Relaxed structures from a DFT study of the aqueous cleavage of the Si-Ge bond of SiH2(GeH3)-GeH3 (a cluster model of SiGe) by HF with HCl; 3 further explicit waters, its parts already together

They can include metastable forms and fragments. Learned potentials proposed many of the starting structures.

The reactants' complex (1 Cl, 1 F, 2 Ge, 16 H, 3 O and 1 Si atoms, singlet), relaxed in B3LYP-D4 in a continuum of water:
24
pbc="F F F"
Ge 1.946 -2.203 0.514
Si 0.425 -0.929 1.856
Ge -1.834 -1.365 1.206
F 0.686 2.954 0.151
Cl -2.436 1.497 -2.481
O 1.828 1.193 -1.297
O -1.636 2.515 0.252
O 0.067 -0.205 -2.252
H 1.282 -2.603 -0.82
H 2.388 -3.494 1.233
H 3.208 -1.376 0.181
H 0.61 -1.264 3.294
H 0.716 0.518 1.689
H -1.938 -1.494 -0.327
H -2.776 -0.225 1.654
H -2.34 -2.681 1.832
H -0.147 -0.96 -1.677
H -1.938 2.16 -0.637
H 2.438 0.657 -0.758
H 1.405 1.881 -0.692
H -0.371 2.743 0.211
H -1.835 1.817 0.9
H -0.775 0.331 -2.328
H 1.026 0.535 -1.704

The products' complex (1 Cl, 1 F, 2 Ge, 16 H, 3 O and 1 Si atoms, singlet), relaxed in B3LYP-D4 in a continuum of water:
24
pbc="F F F"
Ge -0.721 0.225 1.996
Si -1.971 -1.382 0.752
Ge -2.337 1.589 -2.076
F -3.54 -0.839 0.817
Cl 0.869 -2.554 0.526
O 3.058 -0.612 1.551
O 1.239 -0.453 -1.719
O 2.772 0.99 -0.364
H -1.678 1.313 2.541
H -0.015 -0.424 3.202
H 0.334 0.927 1.126
H -1.693 -1.423 -0.698
H -2.065 -2.726 1.357
H -2.551 2.985 -2.688
H -3.649 0.79 -2.128
H -1.874 1.73 -0.617
H 1.03 -1.172 -1.066
H 3.92 -1.06 1.542
H -1.258 0.843 -2.884
H 2.393 -1.308 1.31
H 0.387 -0.036 -1.93
H 2.1 0.449 -0.976
H 2.945 0.366 0.467
H 2.305 1.781 -0.04
